Relaxed structures from a DFT study of these cases:
- a Si dangling bond (backed by three O) with added OH near the interface of SiO2 on Si0.75Ge0.25(110) strained to Si
- a Si dangling bond (backed by three O) near the interface of SiO2 on Si0.75Ge0.25(110) strained to Si

They can include metastable forms and reference structures, such as a clean host or a free molecule. Learned potentials proposed many of the starting structures, and made any amorphous part.

A periodic cell (Ge24H6O74Si128), relaxed in r2SCAN:
232
Lattice="10.8886 0 0 0 11.5491 0 -0.1192 0.8476 31.2664" pbc="T T T"
Si 1.512 4.098 0.534
Si 1.494 0.321 0.608
Si 7.939 2.162 0.637
Si 7.972 6.084 0.624
Si 1.468 7.899 0.645
Si 2.867 6.038 0.67
Si 2.729 9.882 0.694
Si 6.638 0.214 0.84
Si 2.9 2.202 0.759
Si 6.69 4.138 0.829
Si 6.712 8.037 0.835
Si 8.08 9.933 0.794
Si 0.024 4.121 2.445
Si 0.009 0.301 2.496
Si 9.502 2.202 2.452
Si 9.5 6.025 2.456
Ge 0.02 7.951 2.563
Si 9.543 9.924 2.61
Si 4.031 6.047 2.703
Si 3.99 9.905 2.683
Si 5.351 0.247 2.768
Si 4.047 2.18 2.775
Ge 5.405 4.122 2.8
Ge 5.396 7.995 2.785
Si 1.241 0.269 4.533
Si 8.163 2.191 4.458
Si 1.288 4.157 4.479
Si 8.203 6.041 4.484
Si 6.786 0.287 4.605
Ge 2.616 2.197 4.634
Si 6.858 4.127 4.649
Si 2.67 6.045 4.594
Si 1.302 7.942 4.602
Ge 2.647 9.9 4.626
Ge 8.186 9.902 4.59
Si 6.826 7.944 4.661
Si 10.852 0.242 6.499
Si 5.459 0.254 6.548
Ge 9.468 2.166 6.471
Ge -0.019 4.147 6.483
Si 5.471 4.141 6.545
Si 4.082 6.039 6.495
Si 9.498 6.084 6.456
Si -0.025 7.976 6.54
Ge 4.077 2.204 6.581
Si 5.435 7.968 6.56
Si 4.083 9.895 6.552
Si 9.512 9.886 6.569
Ge 8.124 6.057 8.414
Ge 1.345 0.263 8.461
Si 6.79 0.261 8.479
Si 2.702 2.216 8.521
Si 8.125 2.185 8.458
Si 1.335 4.102 8.469
Si 6.774 4.098 8.483
Ge 2.717 6.045 8.463
Si 1.338 7.991 8.467
Si 6.749 8.001 8.514
Si 2.738 9.87 8.491
Si 8.146 9.893 8.487
Si 9.489 2.182 10.383
Si -0.012 4.081 10.399
Ge 5.417 4.119 10.45
Si 4.076 6.079 10.421
Ge 9.543 6.056 10.39
Si 0.017 8.013 10.423
Si 9.513 9.894 10.404
Si -0.034 11.814 10.428
Ge 5.406 11.809 10.435
Si 4.012 2.196 10.456
Si 5.43 7.981 10.468
Si 4.035 9.857 10.46
Si 8.133 2.185 12.312
Si 1.318 4.095 12.342
Ge 2.677 6.058 12.344
Si 2.679 2.181 12.386
Si 6.782 4.088 12.404
Ge 8.135 6.047 12.377
Si 1.307 8.013 12.399
Si 6.744 7.986 12.426
Si 2.707 9.893 12.409
Ge 8.162 9.892 12.378
Si 1.343 11.799 12.35
Si 6.776 11.828 12.391
Ge 9.519 2.209 14.245
Si 4.056 2.165 14.296
Si 0.008 4.145 14.289
Si 5.426 4.066 14.324
Ge 4.1 6.059 14.324
Si 9.529 6.056 14.303
Si -0.028 7.973 14.348
Ge 0.016 11.774 14.341
Si 5.418 11.818 14.313
Si 5.426 8.026 14.385
Si 4.031 9.912 14.381
Si 9.485 9.859 14.367
Si 1.455 4.091 16.147
Ge 8.078 6.046 16.195
Si 6.754 11.819 16.247
Si 2.778 2.16 16.255
Ge 8.2 2.185 16.264
Si 6.738 4.083 16.263
Si 2.727 6.027 16.257
Si 8.079 9.902 16.255
Si 1.354 11.841 16.329
Ge 1.306 7.965 16.357
Si 6.692 8.011 16.381
Si 2.712 9.914 16.372
Si 0.188 4.186 18.065
Si 9.516 5.932 18.053
Si 4.111 2.171 18.209
Si 9.665 2.317 18.174
Si 5.439 4.101 18.234
Si 4.031 5.983 18.197
Si 10.664 7.966 18.247
Si 9.412 9.963 18.165
Si 5.452 11.789 18.206
Si -0.032 11.804 18.257
Si 5.29 7.936 18.358
Si 4.003 9.965 18.377
H 3.184 2.158 19.382
O 8.622 2.743 19.38
O 8.599 5.496 19.36
O 1.045 4.329 19.484
O 6.44 11.731 19.524
O 6.382 4.101 19.595
O 3.093 5.991 19.551
O 8.533 10.104 19.557
O 0.857 11.575 19.626
O 6.104 7.66 19.787
O 3.127 10.262 19.756
Si 7.961 4.119 19.936
Si 1.909 5.334 20.424
Si 0.275 7.917 20.528
Si 7.429 10.862 20.459
Si 1.774 10.639 20.582
O 1.004 6.538 21.009
O 1.077 9.245 21.003
H 9.839 7.953 21.177
Si 6.117 8.183 21.313
O 6.649 9.71 21.287
O 8.27 4.114 21.496
O 8.087 11.901 21.505
O 2.515 4.509 21.661
O 4.637 8.206 21.989
O 1.972 11.455 21.952
O 7.001 7.205 22.279
O 3.103 2.099 22.583
O 4.965 3.976 22.572
Si 3.368 3.687 22.731
Si 8.735 4.588 22.947
Si 7.7 0.822 23.007
O 6.61 2.006 23.014
O 9.197 6.148 23.013
Si 2.097 0.973 23.158
O 9.979 3.705 23.45
Si 8.11 7.264 23.477
O 0.718 1.676 23.641
Si 6.092 3.409 23.607
Si 4.457 8.324 23.597
O 8.434 8.854 23.657
O 7.019 11.129 23.74
O 9.038 1.258 23.777
O 7.384 4.364 23.832
O 3.22 9.274 23.972
Si 10.217 2.274 24.174
O 4.121 6.851 24.206
O 5.836 8.895 24.24
O 2.937 4.059 24.258
Si 7.237 9.699 24.403
O 2.7 11.772 24.465
H 0.384 9.201 24.791
O 0.799 10.066 24.817
O 5.346 3.297 25.049
O 7.824 6.839 25.039
Si 2.398 10.259 24.963
Si 3.891 3.802 25.552
Si 3.607 6.694 25.738
O 10.123 2.529 25.785
O 2.004 6.966 25.828
O 7.595 9.919 25.962
O 10.293 7.165 26.107
O 9.081 4.889 26.337
O 3.984 5.231 26.317
Si 8.814 6.486 26.273
O 6.639 0.828 26.413
O 3.247 2.684 26.506
O 2.868 10.012 26.5
O 4.372 7.833 26.578
H 7.138 1.553 26.818
Si 9.48 3.449 26.946
Si 0.809 7.035 26.912
Si 6.776 10.887 26.987
O 5.323 10.253 27.17
Si 4.08 9.266 27.272
O 8.127 2.81 27.62
O 8.145 7.055 27.626
O 1.377 1.305 27.786
Si 2.653 2.278 27.936
O 0.876 5.745 27.858
O 1.021 8.293 27.889
O 10.472 3.581 28.218
O 7.485 10.867 28.442
O 9.866 12.026 28.539
O 2.176 3.624 28.713
O 9.692 9.42 28.701
O 3.751 1.492 28.833
Si 0.798 4.463 28.815
O 3.857 8.886 28.836
O 7.408 4.97 28.917
Si 7.463 3.377 29.004
Si 7.438 6.572 28.987
Si 0.541 12.121 28.954
O 5.942 2.859 29.072
O 5.928 7.153 29.076
Si 0.366 9.178 29.053
O 1.117 10.614 29.123
Si 8.94 10.803 29.085
Si 4.768 7.995 29.84
Si 4.81 2.07 29.905
O 8.324 2.921 30.307
O 8.328 7 30.285
O 0.658 1.331 30.383
O 0.556 4.88 30.359
O 0.483 8.511 30.519
O 3.79 6.982 30.645
O 8.873 10.898 30.693
O 5.533 0.911 30.768
H 3.558 10.748 30.823
O 4.007 3.054 30.908
O 5.515 9.008 30.854
H 5.599 5.027 30.975

A periodic cell (Ge24H6O74Si128), relaxed in HSE06:
232
Lattice="10.8886 0 0 0 11.5491 0 -0.1192 0.8476 31.2664" pbc="T T T"
Si 1.5 0.323 0.643
Si 1.512 4.1 0.555
Si 7.969 6.09 0.644
Si 7.941 2.172 0.667
Si 2.867 6.042 0.688
Si 1.473 7.904 0.67
Si 2.733 9.886 0.729
Si 2.901 2.208 0.789
Si 8.068 9.941 0.812
Si 6.634 0.228 0.866
Si 6.691 4.145 0.856
Si 6.707 8.041 0.856
Si 0.005 0.308 2.519
Si 9.503 2.209 2.477
Si 0.021 4.129 2.462
Si 9.496 6.03 2.474
Ge 0.016 7.957 2.581
Si 9.54 9.931 2.623
Si 4.029 6.051 2.722
Si 3.992 9.912 2.713
Si 5.35 0.253 2.794
Si 4.051 2.186 2.799
Ge 5.407 4.13 2.827
Ge 5.393 7.999 2.808
Si 8.162 2.198 4.475
Si 1.286 4.167 4.493
Si 8.204 6.048 4.5
Si 1.237 0.274 4.551
Si 6.787 0.295 4.624
Si 2.668 6.052 4.609
Si 1.3 7.947 4.619
Ge 2.645 9.907 4.65
Ge 8.186 9.909 4.605
Ge 2.612 2.204 4.652
Si 6.863 4.134 4.671
Si 6.828 7.948 4.68
Si 10.851 0.246 6.514
Ge 9.467 2.172 6.486
Ge -0.02 4.155 6.497
Si 4.084 6.046 6.505
Si 9.499 6.094 6.467
Si 5.46 0.261 6.564
Ge 4.079 2.212 6.594
Si 5.472 4.149 6.56
Si -0.026 7.984 6.554
Si 5.435 7.974 6.574
Si 4.086 9.902 6.57
Si 9.513 9.892 6.583
Ge 8.123 6.066 8.422
Ge 1.347 0.269 8.472
Si 6.793 0.268 8.49
Si 2.702 2.224 8.533
Si 8.124 2.192 8.469
Si 1.336 4.109 8.48
Si 6.775 4.104 8.494
Ge 2.718 6.054 8.472
Si 1.339 8.001 8.476
Si 6.748 8.011 8.526
Si 2.741 9.875 8.503
Si 8.146 9.901 8.496
Si 9.489 2.189 10.389
Si -0.011 4.086 10.406
Si 4.078 6.09 10.427
Ge 9.547 6.065 10.395
Si 0.02 8.025 10.428
Si 9.514 9.902 10.409
Si -0.035 11.822 10.434
Ge 5.404 11.816 10.442
Si 4.01 2.204 10.464
Ge 5.416 4.127 10.457
Si 5.431 7.99 10.478
Si 4.036 9.862 10.469
Si 8.134 2.194 12.314
Si 1.32 4.102 12.345
Ge 2.675 6.068 12.348
Si 2.677 2.188 12.389
Si 6.784 4.095 12.408
Ge 8.137 6.055 12.38
Si 1.308 8.025 12.402
Si 6.745 7.994 12.432
Si 2.709 9.902 12.414
Ge 8.163 9.901 12.382
Si 1.346 11.805 12.351
Si 6.777 11.837 12.397
Ge 9.525 2.218 14.242
Si 4.057 2.171 14.292
Si 5.424 4.071 14.32
Si 0.012 4.155 14.289
Ge 4.102 6.069 14.325
Si 9.534 6.066 14.301
Si -0.026 7.982 14.347
Ge 0.019 11.78 14.34
Si 5.418 11.827 14.314
Si 5.428 8.038 14.39
Si 4.033 9.922 14.382
Si 9.486 9.864 14.37
Si 1.463 4.099 16.141
Si 2.783 2.168 16.248
Si 6.742 4.09 16.249
Ge 8.075 6.057 16.185
Si 6.755 11.827 16.242
Ge 8.203 2.193 16.258
Si 2.73 6.035 16.258
Si 8.078 9.91 16.253
Si 1.361 11.85 16.323
Ge 1.306 7.973 16.357
Si 6.69 8.023 16.385
Si 2.713 9.924 16.367
Si 9.518 5.937 18.04
Si 0.194 4.197 18.056
Si 4.12 2.179 18.195
Si 9.674 2.328 18.163
Si 5.45 4.104 18.216
Si 4.04 5.983 18.194
Si 10.655 7.976 18.239
Si 9.412 9.979 18.159
Si -0.026 11.816 18.244
Si 5.454 11.794 18.199
Si 5.283 7.945 18.362
Si 3.999 9.977 18.372
O 8.605 5.496 19.343
H 3.197 2.174 19.367
O 8.643 2.75 19.375
O 1.045 4.342 19.474
O 6.434 11.729 19.518
O 6.397 4.096 19.57
O 3.114 5.966 19.55
O 8.541 10.133 19.551
O 0.859 11.592 19.612
O 3.126 10.287 19.746
O 6.088 7.675 19.793
Si 7.972 4.121 19.921
Si 1.914 5.337 20.417
Si 0.282 7.926 20.515
Si 7.43 10.873 20.454
Si 1.77 10.656 20.569
O 1.023 6.556 20.985
O 1.08 9.258 20.975
H 9.856 7.955 21.182
Si 6.119 8.194 21.318
O 6.662 9.714 21.278
O 8.274 4.124 21.48
O 8.074 11.913 21.505
O 2.495 4.516 21.666
O 1.946 11.461 21.947
O 4.646 8.225 22.003
O 7.002 7.22 22.285
O 3.06 2.105 22.573
O 4.939 3.958 22.565
Si 3.344 3.685 22.73
Si 8.716 4.591 22.938
Si 7.686 0.822 23.008
O 6.598 2.004 23.019
O 9.182 6.147 23.013
Si 2.065 0.976 23.155
O 9.946 3.701 23.456
Si 8.106 7.267 23.487
O 0.688 1.673 23.646
Si 6.071 3.407 23.598
Si 4.463 8.338 23.608
O 8.435 8.853 23.667
O 7.01 11.123 23.733
O 9.017 1.256 23.787
O 7.354 4.374 23.804
O 3.241 9.302 23.98
Si 10.191 2.275 24.182
O 4.101 6.872 24.212
O 2.926 4.054 24.258
O 5.847 8.888 24.255
Si 7.241 9.702 24.406
O 2.681 11.786 24.459
H 0.417 9.186 24.804
O 0.816 10.055 24.837
O 5.333 3.3 25.041
O 7.835 6.84 25.048
Si 2.41 10.273 24.971
Si 3.883 3.806 25.549
Si 3.596 6.701 25.744
O 10.1 2.535 25.792
O 1.994 6.962 25.851
O 7.606 9.938 25.958
O 10.289 7.157 26.14
O 3.982 5.237 26.304
Si 8.809 6.486 26.292
O 6.634 0.833 26.435
O 9.064 4.89 26.355
O 3.243 2.697 26.515
O 2.898 10.034 26.503
O 4.36 7.834 26.588
H 7.135 1.551 26.842
Si 0.807 7.042 26.939
Si 9.475 3.455 26.962
Si 6.789 10.889 26.995
O 5.349 10.235 27.189
Si 4.092 9.269 27.281
O 8.134 7.053 27.641
O 8.134 2.815 27.655
O 1.393 1.311 27.822
O 0.881 5.771 27.904
O 1.019 8.312 27.899
Si 2.662 2.294 27.95
O 10.484 3.599 28.216
O 7.511 10.875 28.438
O 9.887 12.029 28.576
O 2.181 3.64 28.717
O 9.706 9.43 28.737
O 3.77 1.522 28.843
Si 0.803 4.473 28.832
O 3.87 8.889 28.844
O 7.417 4.977 28.947
Si 7.473 3.387 29.037
Si 7.436 6.576 29.008
Si 0.559 12.124 28.987
O 5.954 2.876 29.115
O 5.925 7.148 29.099
Si 0.379 9.187 29.076
O 1.132 10.618 29.15
Si 8.951 10.812 29.107
Si 4.812 2.091 29.932
Si 4.769 7.996 29.857
O 8.331 2.938 30.342
O 8.32 7.007 30.307
O 0.676 1.326 30.417
O 0.564 4.867 30.381
O 0.505 8.519 30.537
O 3.784 6.994 30.663
O 8.85 10.906 30.709
O 5.526 0.932 30.799
O 3.997 3.064 30.93
O 5.516 9.003 30.873
H 3.564 10.754 30.862
H 5.598 5.028 31.005
